Relaxed structures: P3121 GeO2(10-11) on P42/nmc HfO2(100)

2 cells of GeO2(10-11) on 4 of HfO2(100), with [1-210] along [001]; the film is strained by +4.6% and +0.7% in the plane and −0.9% along its normal. The learned potential PET-MAD placed the film on the substrate, for up to three pairs of terminations. DFT then relaxed up to 6 Å on each side of the interface, with the rest of the substrate held and the rest of the film rigid, and the same atoms of each slab alone.

The strained slab of P3121 GeO2(10-11) alone (36 Ge and 72 O atoms), relaxed in r2SCAN+rVV10:
108
Lattice="0 5.1523 0 -14.2569 0 0 0 0 33.6" pbc="T T F"
O -3.009 2.448 7.29
O -10.276 2.038 7.453
O -12.575 5 7.628
O -5.665 1.424 7.736
O -7.777 4.505 7.847
O -1.092 0.11 8.051
O -0.219 2.684 8.124
Ge -11.165 0.717 8.291
Ge -1.693 1.73 8.283
Ge -9.12 3.29 8.256
Ge -4.283 2.186 8.532
Ge -13.957 4.324 8.528
Ge -7.054 0.776 8.638
O -10.228 4.479 8.911
O -8.184 2.07 9.063
O -3.002 1.383 9.507
O -4.726 3.569 9.546
O -11.866 1.501 9.679
O -6.198 0.767 10.182
O -13.625 4.178 10.259
O -1.056 1.925 11.014
O -8.316 4.558 11.049
Ge -11.367 1.348 11.337
Ge -4.234 3.747 11.251
O -9.892 2.274 11.483
Ge -14.016 3.001 11.51
O -2.782 4.707 11.514
Ge -6.867 0.18 11.676
Ge -2.443 1.242 11.905
O -3.925 2.173 11.935
O -11.104 4.861 11.86
Ge -9.642 3.919 11.978
O -12.71 2.035 12.182
O -5.607 4.259 12.233
O -7.275 1.372 12.899
O -0.147 3.948 12.899
O -1.898 1.377 13.602
O -9.027 3.953 13.602
O -10.832 1.956 14.378
O -3.704 4.532 14.378
Ge -6.789 1.287 14.578
Ge -13.918 3.863 14.578
O -5.336 2.237 14.805
O -12.464 4.813 14.805
Ge -2.34 0.337 14.933
Ge -9.468 2.913 14.933
O -13.636 2.22 15.103
O -6.508 4.796 15.103
Ge -12.161 1.302 15.312
Ge -5.032 3.878 15.312
O -8.15 1.9 15.488
O -1.021 4.476 15.488
O -2.736 1.372 16.275
O -9.864 3.948 16.275
O -11.616 1.377 16.978
O -4.487 3.953 16.978
O -6.293 1.956 17.754
O -13.421 4.532 17.754
Ge -2.25 1.287 17.954
Ge -9.378 3.863 17.954
O -0.796 2.237 18.181
O -7.925 4.813 18.181
Ge -12.057 0.337 18.309
Ge -4.928 2.913 18.309
O -9.097 2.22 18.479
O -1.968 4.796 18.479
Ge -7.621 1.302 18.688
Ge -0.493 3.878 18.688
O -3.61 1.9 18.864
O -10.739 4.476 18.864
O -12.453 1.372 19.651
O -5.324 3.948 19.651
O -7.076 1.377 20.354
O -14.205 3.953 20.354
O -1.753 1.956 21.129
O -8.882 4.532 21.129
Ge -11.91 1.363 21.297
Ge -4.781 3.939 21.297
O -10.538 2.397 21.412
O -3.41 4.973 21.412
Ge -7.624 0.429 21.694
Ge -0.495 3.005 21.694
O -4.53 2.349 21.936
O -11.658 4.925 21.936
Ge -3.07 1.371 22.143
Ge -10.198 3.947 22.143
O -13.327 1.992 22.325
O -6.199 4.568 22.325
O -8.141 1.505 22.923
O -1.013 4.081 22.923
O -2.444 1.435 23.743
O -9.572 4.011 23.743
O -11.352 2.034 24.188
O -4.223 4.61 24.188
Ge -13.015 1.679 24.275
Ge -5.887 4.256 24.275
O -13.32 0.019 24.541
O -6.191 2.595 24.541
Ge -7.656 1.635 24.621
Ge -0.528 4.211 24.621
O -7.071 0.05 25.087
O -14.199 2.626 25.087
Ge -3.176 0.6 25.185
Ge -10.305 3.176 25.185
O -8.932 2.131 25.634
O -1.804 4.707 25.634
O -3.963 1.48 26.332
O -11.092 4.056 26.332
